Relaxed point defects in HgCa2O4 (C2/m)

Each is one defect in a periodic cell, named by the atoms that it adds and removes. Nearby atoms may have rearranged, and its site needn't be the most stable one. Unless it was free, the lattice is the bulk crystal's, which may come from another functional.

Hg in place of one Ca atom (Ca15Hg9O32, charge -5, atomic moments summing to 0.7 μB), loosely relaxed in r2SCAN:
56
Lattice="-6.1947 -7.5072 0.003 6.1947 -7.5072 -0.003 4.3705 0 9.3066" pbc="T T T"
Hg -0.135 -14.481 0.005
Hg 3.138 -9.365 0.034
Hg 3.148 -5.794 0.025
Hg 0.043 -3.725 0.003
O -0.119 -7.514 1.888
O 2.871 -9.348 2.031
O -0.236 -3.759 1.987
O -0.273 -11.228 2.052
O -3.372 -9.486 2.098
O 5.984 -7.561 2.092
O 2.816 -5.753 2.052
Hg -2.844 -7.535 2.219
O -3.229 -5.552 2.168
Ca 3.806 -3.769 3.042
Ca 0.748 -13.119 3.064
Ca 3.836 -11.258 3.092
Ca 0.654 -9.366 3.065
Ca 3.863 -7.523 3.073
Ca 0.683 -5.695 3.089
Ca 0.745 -1.886 3.102
O 1.676 -11.205 4.101
O -1.41 -9.392 4.119
O 1.706 -7.559 4.124
O 4.8 -5.607 4.127
O 1.67 -3.822 4.122
O 4.814 -9.424 4.154
O 7.766 -7.493 4.179
O -1.35 -5.587 4.164
O 2.695 -11.318 5.186
O -0.373 -9.406 5.207
O 5.823 -9.434 5.248
O -3.578 -7.525 5.235
O 2.769 -7.472 5.16
O 5.81 -5.569 5.226
O 2.691 -3.705 5.201
O -0.322 -5.631 5.253
Ca 3.695 -13.221 6.208
Ca 3.708 -1.808 6.2
Ca 0.629 -11.206 6.304
Ca 3.624 -9.393 6.252
Ca 6.765 -7.514 6.258
Ca 3.656 -5.597 6.263
Ca 0.607 -3.815 6.346
Ca 0.642 -7.496 6.36
O 4.532 -11.251 7.231
O 1.605 -9.307 7.232
O 7.774 -9.348 7.343
O -1.521 -7.554 7.29
O 4.652 -7.504 7.265
O 1.687 -5.682 7.307
O 7.709 -5.714 7.287
O 4.626 -3.721 7.317
Hg 1.308 -10.418 9.208
Hg 4.406 -7.511 9.231
Hg 0.74 -4.811 9.229
Hg 4.232 -11.304 9.288

Hg in place of one Ca atom (Ca15Hg9O32, charge +1, atomic moments summing to 0.9 μB), loosely relaxed in r2SCAN:
56
Lattice="-6.1947 -7.5072 0.003 6.1947 -7.5072 -0.003 4.3705 0 9.3066" pbc="T T T"
Hg 3.103 -9.406 0.048
Hg -0.054 -7.508 0.004
Hg 3.11 -5.61 0.05
Hg 0.011 -0.001 0.019
O -3.403 -9.437 1.903
O -3.411 -5.547 1.888
O -0.283 -11.248 1.954
O 2.813 -9.363 2.004
O -0.226 -7.496 1.987
O 5.943 -7.503 1.985
O 2.82 -5.626 2.005
O -0.282 -3.74 1.956
Hg -2.306 -7.504 2.748
Ca 0.709 -13.124 3.029
Ca 3.791 -11.24 3.036
Ca 0.71 -1.869 3.044
Ca 0.706 -9.401 3.086
Ca 3.811 -7.499 3.075
Ca 0.713 -5.589 3.062
Ca 3.8 -3.751 3.055
O -4.167 -7.487 4
O 1.682 -11.275 4.106
O -1.452 -9.36 4.125
O 4.812 -9.394 4.12
O 1.662 -7.482 4.108
O -1.464 -5.637 4.122
O 4.817 -5.606 4.123
O 1.676 -3.724 4.106
O 2.691 -11.305 5.19
O -0.432 -9.4 5.192
O 5.837 -9.286 5.192
O 2.679 -7.527 5.185
O 5.843 -5.762 5.18
O -0.447 -5.656 5.167
O 2.684 -3.749 5.193
O -3.671 -7.524 5.336
Ca 0.569 -11.308 6.237
Ca 3.659 -9.412 6.227
Ca 3.656 -5.633 6.226
Ca 0.575 -3.729 6.241
Ca 3.655 -13.152 6.299
Ca 0.568 -7.53 6.252
Ca 3.667 -1.895 6.283
Ca 6.687 -7.52 6.457
O 4.665 -11.262 7.331
O 1.541 -9.415 7.293
O 1.533 -5.634 7.277
O 4.66 -3.787 7.333
O 7.748 -9.406 7.396
O -1.542 -7.52 7.361
O 4.552 -7.519 7.361
O 7.743 -5.632 7.395
Hg 1.256 -9.435 9.245
Hg 1.244 -5.577 9.23
Hg 4.372 -11.257 9.294
Hg 4.37 -3.768 9.296

Hg in place of one O atom (Ca16Hg9O31, charge +2), loosely relaxed in r2SCAN:
56
Lattice="-6.1947 -7.5072 0.003 6.1947 -7.5072 -0.003 4.3705 0 9.3066" pbc="T T T"
Hg -3.161 -9.364 0.012
Hg -3.122 -5.65 0.009
Hg 0.022 -11.266 0.067
Hg 0.02 -7.537 0.074
Hg 3.167 -5.543 0.103
O 5.861 -7.359 1.844
O -0.426 -4.046 1.835
O -0.244 -11.242 2.03
O 2.94 -9.392 1.95
O -3.513 -9.319 1.984
O -0.183 -7.51 2.036
O -3.412 -5.656 1.968
O 2.832 -5.537 2.053
Ca 0.326 -1.98 2.234
Ca -2.277 -7.393 2.959
Ca 0.752 -13.164 3.143
Ca 3.774 -11.308 3.084
Ca 0.757 -9.393 3.081
Ca 3.812 -7.485 3.083
Ca 0.756 -5.626 3.114
Ca 3.885 -3.724 3.082
O 5.021 -9.404 3.984
O 1.71 -11.253 4.136
O 1.712 -7.516 4.122
O 4.794 -5.622 4.123
O -1.517 -9.258 4.23
O -1.347 -5.64 4.151
O 1.708 -3.496 4.188
Hg 1.874 -1.41 4.45
O 2.218 -14.484 4.713
O 2.741 -11.235 5.207
O -0.394 -9.447 5.195
O 2.724 -7.621 5.202
O 5.797 -5.704 5.213
O -0.327 -5.564 5.225
O 5.765 -9.297 5.27
O 2.698 -3.839 5.251
Ca 3.665 -13.154 6.191
Ca 0.599 -7.511 6.242
Ca 3.658 -5.736 6.225
Ca 0.656 -11.32 6.264
Ca 3.676 -9.424 6.331
Ca 0.549 -3.752 6.384
Ca 6.7 -7.376 6.511
Ca 3.892 -2.036 6.498
O -1.545 -7.498 7.245
O 7.852 -9.315 7.309
O 4.755 -3.955 7.302
O 4.651 -11.299 7.408
O 1.536 -9.4 7.372
O 4.604 -7.536 7.417
O 1.577 -5.639 7.366
O 7.841 -5.617 7.449
Hg 4.339 -14.823 9.186
Hg 4.339 -4.096 9.206
Hg 7.559 -9.362 9.29

Hg in place of one O atom (Ca16Hg9O31, charge -2), loosely relaxed in r2SCAN:
56
Lattice="-6.1947 -7.5072 0.003 6.1947 -7.5072 -0.003 4.3705 0 9.3066" pbc="T T T"
Hg -0.085 -11.113 0.017
Hg 0.022 -7.473 0.037
Hg -3.148 -9.381 0.061
Hg 3.86 -6.256 0.071
Hg -2.832 -5.517 0.101
Hg 0.122 -3.923 0.103
Hg -0.605 -1.118 0.631
O -0.33 -11.16 2.011
O -3.343 -9.417 2.048
O 2.659 -9.434 1.988
O -0.312 -7.53 1.999
O 2.65 -5.586 2.031
O -3.156 -5.533 2.093
O -0.235 -3.855 2.094
Ca 0.807 -12.969 2.996
Ca 3.536 -7.439 3.01
Ca 3.753 -3.854 3.037
Ca 3.866 -11.183 3.13
Ca 0.609 -9.395 3.127
Ca -2.409 -7.513 3.09
Ca 0.679 -5.667 3.118
Ca 0.815 -2.025 3.175
O 4.858 -5.761 3.932
O 4.837 -9.182 3.985
O 7.734 -7.455 3.952
O 1.72 -11.221 4.144
O -1.473 -9.384 4.18
O 1.577 -7.565 4.203
O -1.448 -5.659 4.202
O 1.695 -3.797 4.234
O -3.653 -7.585 5.071
O 5.762 -5.584 5.11
O 2.737 -11.161 5.223
O 5.732 -9.377 5.169
O 2.643 -7.463 5.235
O -0.437 -9.474 5.254
O -0.416 -5.569 5.273
O 2.743 -3.79 5.278
Ca 6.741 -7.43 6.249
Ca 3.567 -13.164 6.281
Ca 0.594 -11.285 6.341
Ca 3.651 -9.317 6.287
Ca 0.478 -7.505 6.33
Ca 3.71 -5.627 6.279
Ca 0.558 -3.769 6.327
Ca 3.658 -1.87 6.344
O -1.631 -7.516 7.166
O 7.655 -5.606 7.249
O 4.601 -11.162 7.34
O 7.62 -9.379 7.323
O 1.541 -9.351 7.398
O 4.646 -7.488 7.367
O 1.648 -5.596 7.399
O 4.669 -3.809 7.414
Hg 5.065 -13.906 9.116
Hg 7.237 -9.396 9.294

Hg in place of one O atom (Ca16Hg9O31, charge -4), loosely relaxed in r2SCAN:
56
Lattice="-6.1947 -7.5072 0.003 6.1947 -7.5072 -0.003 4.3705 0 9.3066" pbc="T T T"
Hg 0.366 -14.509 0.047
Hg -3.724 -8.821 0.022
Hg 3.806 -5.978 0.1
Hg -3.027 -5.556 0.061
Hg 0.144 -3.842 0.052
Hg 4.625 -8.942 0.433
O -0.318 -7.464 1.983
O 2.773 -5.657 1.999
O -0.19 -3.821 2.043
O -0.28 -11.246 2.076
O -3.281 -9.481 2.111
O -3.249 -5.538 2.065
O 2.905 -9.372 2.187
Ca 0.732 -9.402 3.023
Ca -2.408 -7.55 3.034
Ca 3.838 -3.808 3.025
Ca 0.797 -12.991 3.062
Ca 3.87 -11.181 3.106
Ca 3.626 -7.498 3.127
Ca 0.707 -5.666 3.07
Ca 0.861 -2.015 3.111
O 7.727 -7.478 3.948
O 4.877 -5.774 4.049
O 4.905 -9.25 4.057
O -1.397 -5.664 4.139
O 1.722 -11.254 4.157
O -1.381 -9.363 4.157
O 1.605 -7.511 4.193
O 1.717 -3.833 4.171
O -3.613 -7.511 5.027
O 2.766 -11.196 5.212
O -0.337 -9.474 5.221
O 5.847 -9.379 5.216
O 2.668 -7.496 5.242
O -0.348 -5.581 5.201
O 5.832 -5.596 5.189
O 2.785 -3.794 5.197
Ca 3.661 -13.169 6.24
Ca 0.529 -7.546 6.338
Ca 6.818 -7.516 6.304
Ca 3.716 -5.611 6.258
Ca 0.62 -3.731 6.322
Ca 3.688 -1.857 6.303
Ca 0.673 -11.244 6.383
Ca 3.681 -9.375 6.353
O -1.597 -7.491 7.097
O 4.606 -11.305 7.238
O 7.801 -9.382 7.271
O 4.609 -7.427 7.31
O 7.722 -5.648 7.301
O 1.628 -9.401 7.431
O 1.619 -5.6 7.372
O 4.717 -3.809 7.364
Hg 6.218 -9.517 9.087
Hg 4.238 -11.555 9.302
Hg 4.285 -7.41 9.301

Hg in place of one O atom (Ca16Hg9O31, charge +1, atomic moments summing to 0.8 μB), loosely relaxed in r2SCAN:
56
Lattice="-6.1947 -7.5072 0.003 6.1947 -7.5072 -0.003 4.3705 0 9.3066" pbc="T T T"
Hg -3.113 -9.38 0.004
Hg 0.024 -11.26 0.066
Hg 0.002 -7.532 0.063
Hg 3.178 -5.565 0.105
O -0.44 -4.085 1.826
O 5.908 -7.445 1.886
O -3.429 -5.648 1.946
O -0.269 -11.252 2.031
O 2.897 -9.406 1.955
O -3.469 -9.332 1.974
O -0.223 -7.545 2.023
O 2.849 -5.588 2.052
Ca 0.391 -2.075 2.318
Ca -2.303 -7.365 3.001
Ca 3.76 -11.315 3.079
Ca 0.729 -9.402 3.083
Ca 3.827 -7.517 3.083
Ca 0.752 -5.686 3.103
Ca 3.83 -3.708 3.099
Ca 0.745 -13.16 3.158
O 4.975 -9.432 3.994
O 1.709 -11.233 4.132
O 1.721 -7.549 4.122
O -1.322 -5.593 4.142
O 4.769 -5.625 4.106
O 1.683 -3.798 4.139
O -1.458 -9.247 4.23
Hg 1.87 -1.306 4.482
O 2.258 -14.198 4.75
O 2.74 -11.196 5.201
O -0.357 -9.441 5.222
O 2.73 -7.607 5.207
O 5.762 -5.685 5.208
O 2.704 -3.812 5.232
O 5.729 -9.293 5.271
O -0.341 -5.629 5.253
Ca 3.692 -13.111 6.214
Ca 0.659 -11.318 6.247
Ca 3.645 -5.708 6.214
Ca 3.678 -9.405 6.333
Ca 0.605 -7.523 6.253
Ca 0.57 -3.736 6.288
Ca 3.866 -2.023 6.447
Ca 6.718 -7.335 6.502
O 7.839 -9.299 7.32
O -1.554 -7.508 7.269
O 1.569 -5.623 7.342
O 4.753 -3.924 7.288
O 4.69 -11.257 7.408
O 1.548 -9.408 7.354
O 4.613 -7.508 7.412
O 7.848 -5.578 7.456
Hg 4.351 -14.883 9.22
Hg 4.332 -4.077 9.197
Hg 7.534 -9.357 9.295
Hg 1.241 -5.64 9.295

Hg in place of one O atom (Ca16Hg9O31, charge -1, atomic moments summing to 0.7 μB), relaxed in r2SCAN:
56
Lattice="-6.1947 -7.5072 0.003 6.1947 -7.5072 -0.003 4.3705 0 9.3066" pbc="T T T"
Hg -0.081 -11.081 0.029
Hg 0.013 -7.495 0.021
Hg 3.455 -6.005 0.041
Hg -3.129 -9.401 0.056
Hg -2.855 -5.543 0.096
Hg 0.104 -3.877 0.08
Hg 5.479 -8.571 0.63
O -0.324 -11.143 2.026
O -3.351 -9.427 2.036
O 2.665 -9.429 1.992
O -0.296 -7.516 1.985
O 2.758 -5.63 2.033
O -3.168 -5.543 2.08
O -0.203 -3.838 2.072
Ca 0.819 -12.958 3.009
Ca 3.87 -11.197 3.116
Ca 0.622 -9.375 3.125
Ca -2.402 -7.512 3.077
Ca 3.578 -7.501 3.081
Ca 0.684 -5.673 3.105
Ca 3.811 -3.816 3.082
Ca 0.832 -2.038 3.181
O 4.856 -9.219 3.999
O 7.741 -7.462 3.952
O 4.869 -5.768 3.954
O 1.726 -11.207 4.144
O -1.459 -9.364 4.182
O 1.598 -7.541 4.201
O -1.419 -5.658 4.17
O 1.726 -3.838 4.205
O -3.642 -7.563 5.071
O 5.77 -5.582 5.128
O 2.743 -11.196 5.226
O 5.754 -9.417 5.175
O 2.653 -7.487 5.248
O -0.43 -9.459 5.258
O -0.403 -5.587 5.259
O 2.748 -3.779 5.277
Ca 6.734 -7.474 6.214
Ca 3.621 -13.176 6.252
Ca 0.6 -11.278 6.318
Ca 3.662 -9.348 6.299
Ca 0.486 -7.514 6.337
Ca 3.7 -5.633 6.289
Ca 0.571 -3.783 6.325
Ca 3.665 -1.856 6.343
O -1.622 -7.513 7.214
O 4.608 -11.186 7.35
O 7.621 -9.382 7.329
O 7.708 -5.644 7.26
O 1.545 -9.374 7.397
O 4.655 -7.496 7.355
O 1.629 -5.618 7.4
O 4.683 -3.807 7.4
Hg 4.985 -13.871 9.147
Hg 7.175 -9.404 9.287

O in place of one Ca atom (Ca15Hg8O33, charge -2), loosely relaxed in r2SCAN:
56
Lattice="-6.1947 -7.5072 0.003 6.1947 -7.5072 -0.003 4.3705 0 9.3066" pbc="T T T"
Hg -0.052 -11.256 0.016
Hg 3.067 -9.403 0.013
Hg 6.178 -7.509 0.029
Hg 3.07 -5.612 0.011
Hg -0.053 -3.755 0.019
O 0.421 -7.511 1.733
O 2.513 -12.724 1.815
O 2.513 -2.289 1.814
O -0.403 -11.205 1.962
O 2.785 -9.369 1.978
O 5.853 -7.506 1.982
O 2.786 -5.643 1.976
O -0.405 -3.811 1.964
O -0.855 -7.509 2.481
Ca 0.684 -13.141 3.068
Ca 3.714 -11.244 3.059
Ca 0.536 -9.354 3.132
Ca 3.735 -7.507 3.055
Ca 0.537 -5.66 3.13
Ca 3.714 -3.769 3.059
Ca 0.687 -1.866 3.068
O 1.598 -11.203 4.102
O 4.767 -9.355 4.091
O 1.692 -7.503 4.131
O 7.846 -7.499 4.109
O 4.763 -5.657 4.089
O 1.601 -3.802 4.1
O -1.118 -10.242 4.598
O -1.117 -4.768 4.602
O 2.597 -11.297 5.197
O 5.772 -9.378 5.19
O -3.505 -7.518 5.176
O 2.706 -7.513 5.221
O 5.767 -5.642 5.189
O 2.596 -3.729 5.2
O -0.35 -9.21 5.295
O -0.354 -5.811 5.287
Ca 3.66 -13.181 6.205
Ca 0.486 -11.199 6.19
Ca 3.667 -9.455 6.185
Ca 6.794 -7.509 6.182
Ca 3.664 -5.567 6.186
Ca 0.484 -3.822 6.189
Ca 3.664 -1.843 6.21
Ca 0.644 -7.509 6.327
O 4.6 -7.509 7.116
O 7.708 -9.409 7.345
O 7.708 -5.609 7.344
O 4.631 -11.305 7.364
O 1.674 -9.356 7.353
O -1.537 -7.507 7.389
O 1.671 -5.662 7.355
O 4.633 -3.718 7.366
Hg 4.596 -7.514 9.061
Hg 1.237 -9.493 9.279
Hg 1.234 -5.523 9.279

O in place of one Ca atom (Ca15Hg8O33, charge -4), loosely relaxed in r2SCAN:
56
Lattice="-6.1947 -7.5072 0.003 6.1947 -7.5072 -0.003 4.3705 0 9.3066" pbc="T T T"
Hg 0.035 -11.26 0.096
Hg 3.101 -9.38 0.108
Hg 6.212 -7.487 0.077
Hg 3.106 -5.635 0.076
Hg -0.058 -3.756 0.058
Hg -2.991 -6.154 0.497
O 2.267 -12.26 1.56
O 2.455 -2.334 1.795
O -0.383 -11.151 2.037
O 0.094 -7.465 1.97
O 5.897 -7.474 2.039
O 2.859 -5.627 2.05
O -0.374 -3.776 2.019
O 2.858 -9.29 2.079
Ca 0.685 -13.069 3.07
Ca 3.724 -11.257 3.063
Ca 3.74 -3.679 3.103
Ca 0.718 -1.853 3.123
Ca 0.659 -9.293 3.165
Ca 3.783 -7.475 3.163
Ca 0.656 -5.642 3.163
O 4.777 -9.382 4.145
O 7.853 -7.435 4.133
O 4.751 -5.589 4.117
O 1.641 -11.225 4.159
O 1.742 -7.459 4.25
O -1.388 -5.469 4.204
O 1.657 -3.753 4.192
O -1.319 -9.559 4.285
O 2.679 -11.324 5.221
O 5.723 -5.629 5.238
O 5.775 -9.434 5.251
O -3.565 -7.527 5.259
O 2.763 -7.537 5.332
O -0.381 -5.652 5.303
O 2.691 -3.664 5.259
O -0.32 -9.315 5.368
Ca 3.698 -13.197 6.232
Ca 0.533 -11.317 6.25
Ca 3.677 -9.436 6.345
Ca 6.771 -7.513 6.254
Ca 3.716 -1.807 6.261
Ca 3.586 -5.601 6.386
Ca 0.598 -3.78 6.383
Ca 0.777 -7.458 6.621
O 1.589 -9.67 7.244
O 4.729 -7.53 7.291
O 4.644 -11.303 7.424
O 7.768 -9.338 7.445
O -1.513 -7.499 7.44
O 7.747 -5.671 7.405
O 1.566 -5.452 7.357
O 4.644 -3.724 7.405
O 2.186 -7.682 8.818
Hg 1.199 -9.769 9.204
Hg 4.567 -7.519 9.294

O in place of one Ca atom (Ca15Hg8O33, charge -1, atomic moments summing to 0.8 μB), loosely relaxed in r2SCAN:
56
Lattice="-6.1947 -7.5072 0.003 6.1947 -7.5072 -0.003 4.3705 0 9.3066" pbc="T T T"
Hg -0.045 -11.202 0.007
Hg 3.079 -9.392 0.01
Hg 6.173 -7.511 0.033
Hg 3.079 -5.632 0.002
Hg -0.04 -3.809 0.013
O 2.534 -12.789 1.838
O 0.39 -7.506 1.765
O -0.414 -11.184 1.949
O 2.546 -2.172 1.867
O 2.778 -9.374 1.968
O 5.883 -7.5 1.989
O 2.776 -5.624 1.959
O -0.404 -3.806 1.956
O -0.887 -7.508 2.507
Ca 0.632 -13.061 2.993
Ca 3.703 -11.266 3.049
Ca 3.733 -7.5 3.045
Ca 3.697 -3.74 3.046
Ca 0.635 -1.925 3.01
Ca 0.519 -9.348 3.15
Ca 0.519 -5.66 3.145
O 1.599 -11.197 4.102
O 4.756 -9.354 4.087
O 1.683 -7.499 4.129
O 7.995 -7.463 4.067
O 4.755 -5.647 4.085
O 1.597 -3.801 4.1
O -1.098 -10.291 4.629
O -1.099 -4.736 4.622
O 5.8 -9.306 5.147
O -3.474 -7.518 5.07
O 5.804 -5.75 5.12
O 2.602 -11.309 5.189
O 2.697 -7.516 5.216
O 2.601 -3.726 5.188
O -0.37 -9.224 5.312
O -0.376 -5.811 5.301
Ca 0.503 -11.232 6.185
Ca 3.652 -9.447 6.176
Ca 3.657 -5.585 6.173
Ca 0.499 -3.808 6.185
Ca 3.701 -13.12 6.259
Ca 0.638 -7.515 6.337
Ca 6.705 -7.52 6.308
Ca 3.702 -1.917 6.27
O 4.574 -7.514 7.139
O 7.727 -9.373 7.335
O 7.729 -5.666 7.329
O 4.652 -11.262 7.355
O 1.658 -9.39 7.367
O -1.583 -7.515 7.384
O 1.662 -5.647 7.353
O 4.655 -3.776 7.358
Hg 4.536 -7.516 9.093
Hg 1.24 -9.461 9.306
Hg 1.239 -5.539 9.287

O in place of one Ca atom (Ca15Hg8O33, charge -3, atomic moments summing to 0.9 μB), loosely relaxed in r2SCAN:
56
Lattice="-6.1947 -7.5072 0.003 6.1947 -7.5072 -0.003 4.3705 0 9.3066" pbc="T T T"
Hg 0.02 -11.266 0.091
Hg 3.1 -9.386 0.11
Hg 6.207 -7.506 0.08
Hg 3.103 -5.641 0.082
Hg -0.041 -3.76 0.064
Hg -3.06 -6.101 0.497
O 2.306 -12.276 1.684
O 2.528 -2.244 1.818
O -0.012 -7.462 1.948
O -0.39 -11.181 2.035
O 5.896 -7.466 2.042
O -0.352 -3.761 2.025
O 2.842 -9.285 2.079
O 2.837 -5.624 2.054
Ca 0.688 -13.079 3.113
Ca 3.753 -11.228 3.113
Ca 0.629 -9.303 3.138
Ca 3.744 -3.683 3.115
Ca 0.742 -1.836 3.116
Ca 3.785 -7.475 3.152
Ca 0.652 -5.648 3.15
O 1.641 -11.199 4.178
O 4.805 -9.36 4.16
O 1.722 -7.479 4.23
O 7.862 -7.445 4.153
O 4.753 -5.596 4.153
O 1.658 -3.756 4.195
O -1.339 -9.55 4.278
O -1.34 -5.414 4.25
O 2.678 -11.319 5.239
O 5.801 -9.432 5.261
O -3.555 -7.538 5.278
O 2.745 -7.549 5.311
O -0.348 -5.672 5.336
O 5.755 -5.652 5.251
O 2.669 -3.748 5.289
O -0.337 -9.356 5.365
Ca 3.698 -13.207 6.234
Ca 0.553 -11.323 6.273
Ca 3.691 -9.44 6.329
Ca 6.797 -7.531 6.275
Ca 0.569 -3.769 6.349
Ca 3.699 -1.848 6.259
Ca 3.666 -5.66 6.357
Ca 0.698 -7.517 6.491
O 1.618 -9.654 7.277
O 4.749 -7.559 7.305
O 4.664 -11.312 7.418
O 7.765 -9.392 7.444
O -1.53 -7.528 7.434
O 7.763 -5.678 7.418
O 1.609 -5.467 7.359
O 4.652 -3.768 7.407
O 2.043 -7.401 8.508
Hg 1.223 -9.669 9.231
Hg 4.531 -7.529 9.292

O in place of one Ca atom (Ca15Hg8O33, charge +1, atomic moments summing to 0.9 μB), loosely relaxed in r2SCAN:
56
Lattice="-6.1947 -7.5072 0.003 6.1947 -7.5072 -0.003 4.3705 0 9.3066" pbc="T T T"
Hg 3.105 -9.361 0.028
Hg -6.107 -7.516 0.105
Hg 3.089 -5.672 0.059
O 2.533 -12.741 1.74
O 2.581 -2.222 1.818
O -0.36 -11.235 1.93
O -0.068 -7.563 1.905
O -0.344 -3.848 1.942
O 2.833 -9.342 1.987
O 2.827 -5.715 2.018
O 6 -7.536 2.067
Ca 0.679 -13.056 2.983
Ca 3.719 -11.243 2.965
Ca 0.693 -9.387 2.97
Ca 0.677 -5.726 2.974
Ca 3.731 -3.792 2.973
Ca 0.677 -2.004 2.99
Ca 3.839 -7.538 3.1
O -2.167 -7.254 3.6
O -3.436 -7.259 3.852
O 1.66 -11.226 4.13
O 4.799 -9.476 4.118
O -1.564 -5.652 4.13
O 4.799 -5.591 4.115
O 1.637 -3.868 4.138
O 1.643 -7.56 4.153
O -1.408 -9.618 4.303
O 5.866 -9.258 5.136
O -0.561 -5.723 5.093
O 2.695 -11.34 5.195
O -0.407 -9.344 5.186
O -3.704 -7.524 5.236
O 2.69 -7.503 5.181
O 5.86 -5.73 5.153
O 2.678 -3.661 5.164
Ca 3.654 -9.406 6.216
Ca 3.656 -5.589 6.212
Ca 0.57 -3.685 6.236
Ca 0.614 -11.309 6.266
Ca 0.627 -7.496 6.322
Ca 3.624 -13.148 6.391
Ca 6.632 -7.5 6.425
Ca 3.633 -1.841 6.368
O 1.538 -5.584 7.216
O 4.678 -11.267 7.313
O 1.56 -9.386 7.28
O 4.525 -7.49 7.282
O 4.678 -3.723 7.318
O 7.732 -9.347 7.371
O -1.517 -7.493 7.431
O 7.724 -5.656 7.402
Hg 1.208 -9.501 9.236
Hg 1.177 -5.468 9.168
Hg 4.361 -11.234 9.28
Hg 4.351 -7.526 9.258
Hg 4.359 -3.799 9.286

O in place of one Hg atom (Ca16Hg7O33, charge -2), loosely relaxed in r2SCAN:
56
Lattice="-6.1947 -7.5072 0.003 6.1947 -7.5072 -0.003 4.3705 0 9.3066" pbc="T T T"
Hg 3.142 -9.352 0.028
Hg -0.011 -7.502 0.006
Hg -3.161 -5.664 0.009
Hg 3.141 -5.637 0.01
O -0.319 -11.212 1.952
O 2.787 -9.394 1.977
O -3.39 -9.345 1.963
O -0.284 -7.488 1.969
O -3.387 -5.632 1.975
O 2.778 -5.598 1.96
O -0.31 -3.762 1.956
O 5.842 -7.488 2.081
Ca 0.618 -1.765 2.937
Ca 0.597 -13.216 2.957
Ca 3.851 -7.492 3.04
Ca 3.768 -11.279 3.053
Ca 0.691 -9.375 3.078
Ca -2.426 -7.502 3.073
Ca 0.694 -5.608 3.085
Ca 3.754 -3.701 3.05
O 1.651 -11.29 4.091
O 4.743 -9.458 4.131
O -1.416 -9.361 4.095
O 1.656 -7.499 4.122
O 7.884 -7.491 4.134
O -1.415 -5.634 4.118
O 4.717 -5.53 4.134
O 1.677 -3.695 4.115
O 2.657 -11.288 5.193
O -0.431 -9.411 5.205
O 5.777 -9.356 5.197
O -3.473 -7.507 5.233
O 2.642 -7.523 5.235
O 5.748 -5.664 5.197
O -0.399 -5.593 5.209
O 2.678 -3.703 5.231
Ca 3.675 -9.393 6.239
Ca 6.786 -7.504 6.237
Ca 3.632 -5.641 6.239
Ca 0.581 -3.723 6.247
Ca 3.673 -13.12 6.284
Ca 0.555 -11.278 6.255
Ca 0.502 -7.561 6.371
Ca 3.737 -1.828 6.415
O 4.67 -11.236 7.346
O -1.629 -7.321 7.349
O 7.731 -5.627 7.344
O 4.643 -3.872 7.343
O 1.659 -9.481 7.356
O 7.741 -9.369 7.366
O 4.649 -7.512 7.355
O 1.522 -5.633 7.357
O -0.956 -8.475 7.991
Hg 4.344 -11.266 9.302
Hg 1.239 -9.375 9.3
Hg 4.366 -3.746 9.301

O in place of one Hg atom (Ca16Hg7O33, charge -4), loosely relaxed in r2SCAN:
56
Lattice="-6.1947 -7.5072 0.003 6.1947 -7.5072 -0.003 4.3705 0 9.3066" pbc="T T T"
Hg 3.077 -9.335 -0.001
O 5.323 -8.439 1.319
O -3.386 -9.362 1.931
O 2.859 -5.621 1.934
O -0.303 -11.305 2.002
O 2.723 -9.46 1.962
O 6.006 -7.296 1.96
O -3.359 -5.577 1.955
O -0.274 -3.807 1.961
O -0.303 -7.375 2.086
Ca 3.849 -7.55 2.945
Ca 0.646 -1.791 2.9
Ca 0.712 -13.091 3.02
Ca 0.632 -9.3 2.974
Ca -2.353 -7.459 3.042
Ca 0.701 -5.651 3.011
Ca 3.795 -3.729 3.046
Ca 3.812 -11.219 3.064
O 1.728 -11.212 4.101
O -1.459 -9.372 4.095
O 4.816 -9.362 4.104
O 1.721 -7.501 4.07
O 7.849 -7.47 4.053
O -1.416 -5.557 4.132
O 4.757 -5.626 4.085
O 1.7 -3.692 4.058
O -0.389 -9.427 5.126
O -0.33 -5.544 5.148
O 5.816 -5.509 5.127
O 2.736 -11.223 5.215
O 5.831 -9.382 5.188
O -3.514 -7.468 5.153
O 2.73 -7.502 5.174
O 2.701 -3.707 5.18
Ca 0.619 -11.226 6.215
Ca 0.531 -7.483 6.225
Ca 6.747 -7.451 6.217
Ca 0.617 -3.71 6.229
Ca 3.776 -13.201 6.319
Ca 3.751 -9.293 6.326
Ca 3.726 -5.63 6.257
Ca 3.74 -1.739 6.329
O -1.461 -7.479 7.182
O 4.731 -7.354 7.201
O 4.728 -11.318 7.304
O 1.518 -9.369 7.264
O 7.755 -9.338 7.325
O 1.587 -5.588 7.324
O 7.777 -5.583 7.308
O 4.688 -3.701 7.332
Hg 4.389 -11.263 9.301
Hg 1.278 -9.329 9.254
Hg 4.2 -8.389 9.282
Hg 7.498 -5.651 9.273
Hg 1.281 -5.628 9.288
Hg 4.381 -3.71 9.299
